Relaxed structures from a DFT study of SiHI3 adsorbed on Si-terminated MnP-type RhSi(011) (axes b < a < c)

They can include metastable forms and reference structures, such as a clean host or a free molecule. Learned potentials proposed many of the starting structures, and made any amorphous part.

A slab (HI3Rh48Si49), relaxed in rev-vdW-DF2 with the first 48 atoms held:
101
Lattice="13.2151 0 0 -5.5688 11.9845 0 0 0 25" pbc="T T F"
Si 12.645 1.027 6
Si 5.431 1.414 6
Si 7.949 4.023 6
Si 0.735 4.41 6
Si 3.253 7.019 6
Si 9.255 7.406 6
Si -1.443 10.016 6
Si 4.559 10.403 6
Rh 10.353 0.718 6.726
Rh 1.421 2.201 6.726
Rh 5.657 3.714 6.726
Rh 9.94 5.197 6.726
Rh 0.961 6.71 6.726
Rh 5.244 8.194 6.726
Rh -3.735 9.707 6.726
Rh 0.548 11.19 6.726
Rh 3.475 0.243 6.992
Rh 7.711 1.756 6.992
Rh -1.221 3.239 6.992
Rh 3.015 4.752 6.992
Rh 7.298 6.235 6.992
Rh -1.681 7.748 6.992
Rh 2.602 9.231 6.992
Rh 6.838 10.744 6.992
Si 3.701 2.543 7.718
Si 9.702 2.93 7.718
Si -0.995 5.539 7.718
Si 5.006 5.926 7.718
Si 7.524 8.535 7.718
Si 0.31 8.922 7.718
Si 2.828 11.531 7.718
Si -4.386 11.918 7.718
Si 0.161 2.173 8.795
Si 6.162 2.559 8.795
Si 8.68 5.169 8.795
Si 1.466 5.556 8.795
Si 3.984 8.165 8.795
Si -3.23 8.552 8.795
Si -0.712 11.161 8.795
Si 5.289 11.548 8.795
Rh 6.848 0.35 9.521
Rh 11.084 1.863 9.521
Rh 2.152 3.346 9.521
Rh 6.388 4.859 9.521
Rh -2.544 6.343 9.521
Rh 1.692 7.856 9.521
Rh 5.975 9.339 9.521
Rh -3.004 10.852 9.521
Rh 4.226 1.398 9.737
Rh -0.475 4.396 9.729
Rh 3.743 5.91 9.727
Rh 8.042 7.385 9.741
Rh -0.95 8.909 9.732
Rh 3.351 10.385 9.733
Rh 7.567 11.906 9.732
Rh 8.452 2.93 9.752
Si 9.118 0.712 10.493
Si 1.926 1.083 10.483
Si 4.418 3.704 10.476
Si 10.444 4.092 10.501
Si -0.27 6.701 10.489
Si 5.736 7.085 10.461
Si 8.253 9.7 10.474
Si 1.058 10.073 10.486
Si 6.99 3.744 11.606
Si 9.491 6.432 11.638
Si 5.636 0.453 11.664
Si 11.695 0.8 11.663
Si 0.891 3.454 11.66
Si 2.319 6.782 11.667
Si 4.749 9.437 11.66
Si -2.367 9.781 11.665
Rh -1.427 3.182 12.249
Rh 3.319 0.172 12.263
Rh 7.723 1.565 12.296
Rh 3.01 4.563 12.257
Rh 7.183 6.105 12.264
Rh -1.673 7.57 12.277
Rh 2.452 9.148 12.267
Rh 6.842 10.562 12.262
Rh 0.705 1.164 12.504
Rh 5.019 2.631 12.491
Rh 0.32 5.629 12.5
Rh 4.564 7.132 12.505
Rh 8.846 8.616 12.474
Rh -0.144 10.155 12.509
Rh 4.146 11.606 12.48
Rh 9.187 4.138 12.681
Si 2.701 2.342 13.043
Si 0.551 7.935 13.049
Si 6.551 8.321 13.027
Si -4.146 10.93 13.027
Si 5.235 4.925 13.061
Si 1.847 11.33 13.08
Si 9.985 1.891 13.181
Si -1.948 5.346 13.189
H 8.024 5.29 13.535
Si 8.921 3.873 14.978
I 10.157 1.691 15.948
I 10.512 5.678 16.016
I 6.734 3.994 16.24

A slab (HI3Rh48Si49), relaxed in rev-vdW-DF2 with the first 48 atoms held:
101
Lattice="13.2151 0 0 -5.5688 11.9845 0 0 0 25" pbc="T T F"
Si 12.645 1.027 6
Si 5.431 1.414 6
Si 7.949 4.023 6
Si 0.735 4.41 6
Si 3.253 7.019 6
Si 9.255 7.406 6
Si -1.443 10.016 6
Si 4.559 10.403 6
Rh 10.353 0.718 6.726
Rh 1.421 2.201 6.726
Rh 5.657 3.714 6.726
Rh 9.94 5.197 6.726
Rh 0.961 6.71 6.726
Rh 5.244 8.194 6.726
Rh -3.735 9.707 6.726
Rh 0.548 11.19 6.726
Rh 3.475 0.243 6.992
Rh 7.711 1.756 6.992
Rh -1.221 3.239 6.992
Rh 3.015 4.752 6.992
Rh 7.298 6.235 6.992
Rh -1.681 7.748 6.992
Rh 2.602 9.231 6.992
Rh 6.838 10.744 6.992
Si 3.701 2.543 7.718
Si 9.702 2.93 7.718
Si -0.995 5.539 7.718
Si 5.006 5.926 7.718
Si 7.524 8.535 7.718
Si 0.31 8.922 7.718
Si 2.828 11.531 7.718
Si -4.386 11.918 7.718
Si 0.161 2.173 8.795
Si 6.162 2.559 8.795
Si 8.68 5.169 8.795
Si 1.466 5.556 8.795
Si 3.984 8.165 8.795
Si -3.23 8.552 8.795
Si -0.712 11.161 8.795
Si 5.289 11.548 8.795
Rh 6.848 0.35 9.521
Rh 11.084 1.863 9.521
Rh 2.152 3.346 9.521
Rh 6.388 4.859 9.521
Rh -2.544 6.343 9.521
Rh 1.692 7.856 9.521
Rh 5.975 9.339 9.521
Rh -3.004 10.852 9.521
Rh 4.22 1.394 9.733
Rh 8.443 2.92 9.721
Rh -0.482 4.392 9.736
Rh 3.75 5.911 9.734
Rh 8.047 7.39 9.726
Rh -0.949 8.914 9.736
Rh 3.349 10.382 9.728
Rh 7.57 11.906 9.731
Si 9.135 0.709 10.468
Si 1.926 1.086 10.486
Si 4.439 3.685 10.517
Si 10.424 4.083 10.531
Si -0.267 6.7 10.484
Si 5.75 7.083 10.479
Si 8.254 9.698 10.488
Si 1.058 10.072 10.482
Si 5.623 0.488 11.644
Si 7.028 3.811 11.638
Si 11.72 0.816 11.661
Si 0.918 3.474 11.655
Si 9.457 6.471 11.655
Si 2.326 6.8 11.659
Si 4.758 9.471 11.66
Si -2.373 9.802 11.666
Rh 7.733 1.598 12.232
Rh 3.332 0.194 12.277
Rh -1.377 3.187 12.288
Rh 3.028 4.585 12.274
Rh 7.152 6.195 12.259
Rh -1.669 7.589 12.28
Rh 2.454 9.174 12.266
Rh 6.851 10.59 12.277
Rh 0.726 1.181 12.514
Rh 0.338 5.652 12.507
Rh 4.548 7.186 12.509
Rh 8.853 8.65 12.512
Rh -0.147 10.18 12.507
Rh 4.155 11.644 12.493
Rh 5.054 2.661 12.604
Rh 9.23 4.191 12.624
Si 2.708 2.37 13.043
Si 5.237 4.99 13.015
Si 0.562 7.962 13.04
Si 1.858 11.347 13.024
Si 9.957 1.956 13.057
Si -1.948 5.362 13.053
Si 6.545 8.364 13.054
Si -4.135 10.957 13.055
I 8.111 4.712 15.36
I 5.599 1.579 15.481
I 9.585 1.089 16.428
Si 7.622 2.573 16.532
H 7.31 2.833 17.965

A slab (HI3Rh48Si49), relaxed in rev-vdW-DF2 with the first 48 atoms held:
101
Lattice="13.2151 0 0 -5.5688 11.9845 0 0 0 25" pbc="T T F"
Si 12.645 1.027 6
Si 5.431 1.414 6
Si 7.949 4.023 6
Si 0.735 4.41 6
Si 3.253 7.019 6
Si 9.255 7.406 6
Si -1.443 10.016 6
Si 4.559 10.403 6
Rh 10.353 0.718 6.726
Rh 1.421 2.201 6.726
Rh 5.657 3.714 6.726
Rh 9.94 5.197 6.726
Rh 0.961 6.71 6.726
Rh 5.244 8.194 6.726
Rh -3.735 9.707 6.726
Rh 0.548 11.19 6.726
Rh 3.475 0.243 6.992
Rh 7.711 1.756 6.992
Rh -1.221 3.239 6.992
Rh 3.015 4.752 6.992
Rh 7.298 6.235 6.992
Rh -1.681 7.748 6.992
Rh 2.602 9.231 6.992
Rh 6.838 10.744 6.992
Si 3.701 2.543 7.718
Si 9.702 2.93 7.718
Si -0.995 5.539 7.718
Si 5.006 5.926 7.718
Si 7.524 8.535 7.718
Si 0.31 8.922 7.718
Si 2.828 11.531 7.718
Si -4.386 11.918 7.718
Si 0.161 2.173 8.795
Si 6.162 2.559 8.795
Si 8.68 5.169 8.795
Si 1.466 5.556 8.795
Si 3.984 8.165 8.795
Si -3.23 8.552 8.795
Si -0.712 11.161 8.795
Si 5.289 11.548 8.795
Rh 6.848 0.35 9.521
Rh 11.084 1.863 9.521
Rh 2.152 3.346 9.521
Rh 6.388 4.859 9.521
Rh -2.544 6.343 9.521
Rh 1.692 7.856 9.521
Rh 5.975 9.339 9.521
Rh -3.004 10.852 9.521
Rh 4.225 1.396 9.733
Rh 8.439 2.919 9.733
Rh -0.472 4.391 9.733
Rh 3.754 5.924 9.743
Rh 8.041 7.391 9.734
Rh -0.955 8.906 9.725
Rh 3.344 10.382 9.734
Rh 7.57 11.905 9.739
Si 9.122 0.713 10.474
Si 1.934 1.082 10.485
Si 4.43 3.708 10.488
Si 10.444 4.081 10.486
Si -0.279 6.704 10.479
Si 5.74 7.083 10.51
Si 8.255 9.695 10.489
Si 1.033 10.082 10.464
Si 2.286 6.753 11.607
Si 4.783 9.449 11.615
Si 5.624 0.441 11.667
Si 11.718 0.796 11.669
Si 0.931 3.441 11.657
Si 6.991 3.797 11.675
Si 9.42 6.455 11.665
Si -2.362 9.771 11.669
Rh 2.495 9.106 12.235
Rh 3.329 0.158 12.266
Rh 7.71 1.572 12.266
Rh -1.383 3.166 12.266
Rh 3.027 4.564 12.262
Rh 7.093 6.174 12.261
Rh -1.673 7.554 12.273
Rh 6.84 10.561 12.288
Rh 0.728 1.163 12.508
Rh 5.017 2.62 12.482
Rh 9.222 4.166 12.505
Rh 0.323 5.613 12.461
Rh 8.845 8.631 12.508
Rh -0.124 10.114 12.517
Rh 4.148 11.618 12.475
Rh 4.488 7.154 12.716
Si 9.936 1.946 13.03
Si -4.136 10.934 13.042
Si 1.851 11.312 13.037
Si 2.721 2.345 13.069
Si -1.99 5.341 13.053
Si 6.565 8.335 13.1
Si 5.26 4.899 13.202
Si 0.565 7.905 13.156
H 3.34 8.398 13.535
Si 4.042 6.987 14.99
I 1.442 7.003 15.731
I 5.175 4.754 15.999
I 5.024 8.763 16.49

A slab (HI3Rh48Si49), relaxed in rev-vdW-DF2 with the first 48 atoms held:
101
Lattice="13.2151 0 0 -5.5688 11.9845 0 0 0 25" pbc="T T F"
Si 12.645 1.027 6
Si 5.431 1.414 6
Si 7.949 4.023 6
Si 0.735 4.41 6
Si 3.253 7.019 6
Si 9.255 7.406 6
Si -1.443 10.016 6
Si 4.559 10.403 6
Rh 10.353 0.718 6.726
Rh 1.421 2.201 6.726
Rh 5.657 3.714 6.726
Rh 9.94 5.197 6.726
Rh 0.961 6.71 6.726
Rh 5.244 8.194 6.726
Rh -3.735 9.707 6.726
Rh 0.548 11.19 6.726
Rh 3.475 0.243 6.992
Rh 7.711 1.756 6.992
Rh -1.221 3.239 6.992
Rh 3.015 4.752 6.992
Rh 7.298 6.235 6.992
Rh -1.681 7.748 6.992
Rh 2.602 9.231 6.992
Rh 6.838 10.744 6.992
Si 3.701 2.543 7.718
Si 9.702 2.93 7.718
Si -0.995 5.539 7.718
Si 5.006 5.926 7.718
Si 7.524 8.535 7.718
Si 0.31 8.922 7.718
Si 2.828 11.531 7.718
Si -4.386 11.918 7.718
Si 0.161 2.173 8.795
Si 6.162 2.559 8.795
Si 8.68 5.169 8.795
Si 1.466 5.556 8.795
Si 3.984 8.165 8.795
Si -3.23 8.552 8.795
Si -0.712 11.161 8.795
Si 5.289 11.548 8.795
Rh 6.848 0.35 9.521
Rh 11.084 1.863 9.521
Rh 2.152 3.346 9.521
Rh 6.388 4.859 9.521
Rh -2.544 6.343 9.521
Rh 1.692 7.856 9.521
Rh 5.975 9.339 9.521
Rh -3.004 10.852 9.521
Rh 4.226 1.406 9.742
Rh 8.443 2.913 9.735
Rh -0.473 4.389 9.733
Rh 3.751 5.912 9.734
Rh 8.043 7.387 9.739
Rh -0.951 8.913 9.733
Rh 3.346 10.377 9.725
Rh 7.568 11.91 9.733
Si 9.144 0.691 10.464
Si 1.932 1.085 10.488
Si 4.441 3.696 10.511
Si 10.454 4.079 10.473
Si -0.264 6.697 10.486
Si 5.75 7.077 10.489
Si 8.249 9.7 10.485
Si 1.065 10.063 10.479
Si 5.597 0.426 11.606
Si 6.988 3.824 11.616
Si 11.682 0.792 11.667
Si 0.934 3.446 11.674
Si 9.435 6.468 11.668
Si 2.32 6.768 11.665
Si 4.725 9.466 11.668
Si -2.404 9.785 11.657
Rh 7.644 1.605 12.239
Rh 3.3 0.174 12.264
Rh -1.386 3.161 12.266
Rh 3.046 4.54 12.262
Rh 7.131 6.159 12.288
Rh -1.679 7.571 12.266
Rh 2.424 9.156 12.273
Rh 6.824 10.576 12.267
Rh 0.699 1.16 12.483
Rh 9.224 4.163 12.474
Rh 0.328 5.625 12.505
Rh 4.536 7.164 12.508
Rh 8.831 8.641 12.508
Rh -0.178 10.149 12.463
Rh 4.094 11.641 12.518
Rh 5.033 2.592 12.718
Si 9.916 1.952 13.037
Si -1.986 5.337 13.03
Si 6.527 8.346 13.041
Si 5.229 4.972 13.102
Si 0.55 7.936 13.051
Si -4.152 10.946 13.07
Si 1.799 11.334 13.149
Si 2.662 2.342 13.201
H 6.636 2.068 13.536
Si 5.063 2.115 14.992
I 0.576 11.757 15.741
I 2.571 2.192 16.003
I 6.254 3.764 16.483

A slab (HI3Rh48Si49), relaxed in rev-vdW-DF2 with the first 48 atoms held:
101
Lattice="13.2151 0 0 -5.5688 11.9845 0 0 0 25" pbc="T T F"
Si 12.645 1.027 6
Si 5.431 1.414 6
Si 7.949 4.023 6
Si 0.735 4.41 6
Si 3.253 7.019 6
Si 9.255 7.406 6
Si -1.443 10.016 6
Si 4.559 10.403 6
Rh 10.353 0.718 6.726
Rh 1.421 2.201 6.726
Rh 5.657 3.714 6.726
Rh 9.94 5.197 6.726
Rh 0.961 6.71 6.726
Rh 5.244 8.194 6.726
Rh -3.735 9.707 6.726
Rh 0.548 11.19 6.726
Rh 3.475 0.243 6.992
Rh 7.711 1.756 6.992
Rh -1.221 3.239 6.992
Rh 3.015 4.752 6.992
Rh 7.298 6.235 6.992
Rh -1.681 7.748 6.992
Rh 2.602 9.231 6.992
Rh 6.838 10.744 6.992
Si 3.701 2.543 7.718
Si 9.702 2.93 7.718
Si -0.995 5.539 7.718
Si 5.006 5.926 7.718
Si 7.524 8.535 7.718
Si 0.31 8.922 7.718
Si 2.828 11.531 7.718
Si -4.386 11.918 7.718
Si 0.161 2.173 8.795
Si 6.162 2.559 8.795
Si 8.68 5.169 8.795
Si 1.466 5.556 8.795
Si 3.984 8.165 8.795
Si -3.23 8.552 8.795
Si -0.712 11.161 8.795
Si 5.289 11.548 8.795
Rh 6.848 0.35 9.521
Rh 11.084 1.863 9.521
Rh 2.152 3.346 9.521
Rh 6.388 4.859 9.521
Rh -2.544 6.343 9.521
Rh 1.692 7.856 9.521
Rh 5.975 9.339 9.521
Rh -3.004 10.852 9.521
Rh 4.218 1.393 9.74
Rh 8.442 2.917 9.732
Rh -0.472 4.393 9.733
Rh 3.744 5.914 9.732
Rh 8.049 7.39 9.737
Rh 3.348 10.388 9.73
Rh 7.566 11.903 9.727
Rh -0.94 8.922 9.752
Si 9.122 0.708 10.489
Si 1.912 1.093 10.461
Si 4.429 3.708 10.474
Si 10.45 4.081 10.486
Si -0.274 6.705 10.493
Si 5.749 7.075 10.483
Si 8.242 9.696 10.477
Si 1.052 10.084 10.502
Si 5.666 0.44 11.636
Si -2.402 9.738 11.607
Si 11.712 0.79 11.667
Si 0.926 3.445 11.661
Si 7.024 3.788 11.666
Si 9.458 6.446 11.663
Si 2.302 6.793 11.664
Si 4.715 9.447 11.66
Rh 3.36 0.114 12.262
Rh 7.718 1.577 12.278
Rh -1.371 3.156 12.267
Rh 3.018 4.57 12.262
Rh 7.142 6.164 12.262
Rh -1.669 7.558 12.295
Rh 2.397 9.175 12.251
Rh 6.834 10.556 12.258
Rh 0.741 1.14 12.506
Rh 5.023 2.624 12.474
Rh 9.247 4.163 12.508
Rh 0.323 5.614 12.481
Rh 4.528 7.157 12.504
Rh 8.843 8.624 12.491
Rh 4.144 11.623 12.502
Rh -0.206 10.132 12.685
Si 9.943 1.944 13.047
Si 2.727 2.329 13.027
Si 5.245 4.938 13.027
Si 6.524 8.335 13.044
Si -1.976 5.338 13.078
Si -4.156 10.917 13.066
Si 0.592 7.884 13.182
Si 1.875 11.339 13.184
H -1.366 11.281 13.532
Si -0.477 9.877 14.98
I 0.747 7.693 15.951
I 1.08 11.682 16.043
I -2.69 9.967 16.203
